Relaxed surfaces of NiCu2Ga5 (R-3m)

Miller indices refer to the conventional cell with roughly a = 4.1 Å, c = 24.9 Å. A slab's termination, or an adsorbate's site, needn't be the most stable one. Unless it was free, the lattice is the bulk crystal's, which may come from another functional.

A (10-14) slab (6 Cu, 15 Ga and 3 Ni atoms), relaxed in r2SCAN:
24
Lattice="4.0543 0 0 0 9.536 0 0 0 22.5457" pbc="T T F"
Ga 0 2.241 7.361
Cu 2.027 3.649 7.683
Ga 0 4.924 7.886
Ga 2.027 8.427 7.895
Ni 0 0.088 8.343
Ga 2.027 1.371 8.831
Cu 2.027 5.977 8.781
Ga 0 7.467 9.295
Ga 2.027 3.818 10.189
Cu 0 5.292 10.542
Ga 0 0.427 10.725
Ni 2.027 1.724 11.273
Ga 2.027 6.492 11.273
Ga 0 3.021 11.821
Cu 0 7.691 12.004
Ga 2.027 9.165 12.357
Ga 0 5.516 13.251
Ga 2.027 2.076 13.715
Cu 2.027 7.006 13.765
Ni 0 3.36 14.203
Ga 2.027 4.557 14.65
Ga 0 8.06 14.66
Cu 2.027 9.335 14.863
Ga 0 1.207 15.185

A (10-14) slab with H added as an adsorbate (12 Cu, 30 Ga, 1 H and 6 Ni atoms), relaxed in r2SCAN with the first 26 atoms held:
49
Lattice="8.1086 0 0 0 9.536 0 0 0 22.5457" pbc="T T F"
Ga 0 2.241 6.111
Ga 4.054 2.241 6.111
Cu 2.027 3.649 6.433
Cu 6.081 3.649 6.433
Ga 0 4.924 6.636
Ga 4.054 4.924 6.636
Ga 2.027 8.427 6.645
Ga 6.081 8.427 6.645
Ni 0 0.088 7.093
Ni 4.054 0.088 7.093
Cu 2.027 5.977 7.531
Cu 6.081 5.977 7.531
Ga 2.027 1.371 7.581
Ga 6.081 1.371 7.581
Ga 0 7.467 8.045
Ga 4.054 7.467 8.045
Ga 2.027 3.818 8.939
Ga 6.081 3.818 8.939
Cu 0 5.292 9.292
Cu 4.054 5.292 9.292
Ga 0 0.427 9.475
Ga 4.054 0.427 9.475
Ni 2.027 1.724 10.023
Ni 6.081 1.724 10.023
Ga 2.027 6.492 10.023
Ga 6.081 6.492 10.023
Ga 0 3.015 10.633
Ga 4.054 3.017 10.574
Cu 4.054 7.699 10.73
Cu 0 7.699 10.784
Ga 2.028 9.17 11.095
Ga 6.081 9.17 11.095
Ga 0 5.512 11.984
Ga 4.054 5.541 11.98
Ga 2.04 2.1 12.424
Ga 6.068 2.1 12.424
Cu 2.018 7.04 12.532
Cu 6.09 7.04 12.532
Ni 4.054 3.386 12.968
Ni 0 3.408 13.095
Ga 2.053 4.605 13.407
Ga 6.055 4.605 13.407
Ga 4.054 8.126 13.366
Ga 0 8.041 13.492
Cu 2.014 9.384 13.603
Cu 6.094 9.384 13.603
Ga 0 1.204 13.914
Ga 4.054 1.245 13.947
H 0 2.953 14.586

A (10-14) slab with H added as an adsorbate (12 Cu, 30 Ga, 1 H and 6 Ni atoms), relaxed in r2SCAN with the first 26 atoms held:
49
Lattice="8.1086 0 0 0 9.536 0 0 0 22.5457" pbc="T T F"
Ga 0 2.241 6.111
Ga 4.054 2.241 6.111
Cu 2.027 3.649 6.433
Cu 6.081 3.649 6.433
Ga 0 4.924 6.636
Ga 4.054 4.924 6.636
Ga 2.027 8.427 6.645
Ga 6.081 8.427 6.645
Ni 0 0.088 7.093
Ni 4.054 0.088 7.093
Cu 2.027 5.977 7.531
Cu 6.081 5.977 7.531
Ga 2.027 1.371 7.581
Ga 6.081 1.371 7.581
Ga 0 7.467 8.045
Ga 4.054 7.467 8.045
Ga 2.027 3.818 8.939
Ga 6.081 3.818 8.939
Cu 0 5.292 9.292
Cu 4.054 5.292 9.292
Ga 0 0.427 9.475
Ga 4.054 0.427 9.475
Ni 2.027 1.724 10.023
Ni 6.081 1.724 10.023
Ga 2.027 6.492 10.023
Ga 6.081 6.492 10.023
Ga 0 3.021 10.555
Ga 4.054 3.009 10.556
Cu 4.054 7.687 10.745
Cu 0 7.703 10.771
Ga 2.043 9.155 11.08
Ga 6.066 9.155 11.08
Ga 0 5.519 11.967
Ga 4.054 5.512 11.974
Ga 1.964 2.033 12.514
Ga 6.145 2.033 12.514
Cu 2.016 7.002 12.518
Cu 6.092 7.002 12.518
Ni 4.054 3.342 12.925
Ni 0 3.371 12.935
Ga 2.027 4.554 13.359
Ga 6.081 4.554 13.359
Ga 4.054 8.018 13.423
Ga 0 8.132 13.401
Cu 2.046 9.321 13.587
Cu 6.063 9.321 13.587
Ga 4.054 1.186 13.891
Ga 0 1.259 14.187
H 0 1.43 15.734

A (10-14) slab with CO added as an adsorbate (1 C, 12 Cu, 30 Ga, 6 Ni and 1 O atoms), relaxed in r2SCAN with the first 26 atoms held:
50
Lattice="8.1086 0 0 0 9.536 0 0 0 22.5457" pbc="T T F"
Ga 0 2.241 6.111
Ga 4.054 2.241 6.111
Cu 2.027 3.649 6.433
Cu 6.081 3.649 6.433
Ga 0 4.924 6.636
Ga 4.054 4.924 6.636
Ga 2.027 8.427 6.645
Ga 6.081 8.427 6.645
Ni 0 0.088 7.093
Ni 4.054 0.088 7.093
Cu 2.027 5.977 7.531
Cu 6.081 5.977 7.531
Ga 2.027 1.371 7.581
Ga 6.081 1.371 7.581
Ga 0 7.467 8.045
Ga 4.054 7.467 8.045
Ga 2.027 3.818 8.939
Ga 6.081 3.818 8.939
Cu 0 5.292 9.292
Cu 4.054 5.292 9.292
Ga 0 0.427 9.475
Ga 4.054 0.427 9.475
Ni 2.027 1.724 10.023
Ni 6.081 1.724 10.023
Ga 2.027 6.492 10.023
Ga 6.081 6.492 10.023
Ga 4.054 3.003 10.555
Ga 0 3.006 10.665
Cu 4.054 7.711 10.738
Cu 0 7.698 10.764
Ga 2.016 9.162 11.087
Ga 6.092 9.162 11.086
Ga 0.004 5.496 11.94
Ga 4.055 5.508 11.872
Ga 2.033 2.103 12.445
Ga 6.079 2.102 12.445
Cu 2.025 7.012 12.526
Cu 6.088 7.013 12.525
Ni 4.056 3.368 12.95
Ni 0.002 3.455 13.269
Ga 2.12 4.645 13.369
Ga 5.993 4.646 13.365
Ga 4.057 8.079 13.382
Ga 0.002 7.99 13.488
Cu 2.028 9.344 13.584
Cu 6.085 9.344 13.583
Ga 0.003 1.105 13.79
Ga 4.056 1.21 13.912
C 8.106 3.693 15.006
O 8.099 3.831 16.149

A (10-14) slab with CO added as an adsorbate (1 C, 12 Cu, 30 Ga, 6 Ni and 1 O atoms), relaxed in r2SCAN with the first 26 atoms held:
50
Lattice="8.1086 0 0 0 9.536 0 0 0 22.5457" pbc="T T F"
Ga 0 2.241 6.111
Ga 4.054 2.241 6.111
Cu 2.027 3.649 6.433
Cu 6.081 3.649 6.433
Ga 0 4.924 6.636
Ga 4.054 4.924 6.636
Ga 2.027 8.427 6.645
Ga 6.081 8.427 6.645
Ni 0 0.088 7.093
Ni 4.054 0.088 7.093
Cu 2.027 5.977 7.531
Cu 6.081 5.977 7.531
Ga 2.027 1.371 7.581
Ga 6.081 1.371 7.581
Ga 0 7.467 8.045
Ga 4.054 7.467 8.045
Ga 2.027 3.818 8.939
Ga 6.081 3.818 8.939
Cu 0 5.292 9.292
Cu 4.054 5.292 9.292
Ga 0 0.427 9.475
Ga 4.054 0.427 9.475
Ni 2.027 1.724 10.023
Ni 6.081 1.724 10.023
Ga 2.027 6.492 10.023
Ga 6.081 6.492 10.023
Ga 0.011 3.022 10.59
Ga 4.044 3.022 10.59
Cu 0.008 7.703 10.723
Cu 4.047 7.703 10.723
Ga 6.081 9.176 11.111
Ga 2.027 9.219 11.231
Ga 4.069 5.546 12.005
Ga 8.094 5.546 12.005
Ga 6.081 2.151 12.385
Ga 2.027 2.094 12.498
Cu 6.081 7.023 12.512
Cu 2.027 7.052 12.511
Ni 0.007 3.407 12.973
Ni 4.047 3.407 12.973
Ga 4.073 8.124 13.323
Ga 8.09 8.124 13.323
Ga 2.027 4.609 13.41
Ga 6.081 4.587 13.475
Cu 6.081 9.389 13.616
Cu 2.027 9.346 13.903
Ga 4.139 1.3 13.975
Ga 8.024 1.3 13.975
C 2.027 9.212 15.753
O 2.027 9.13 16.888
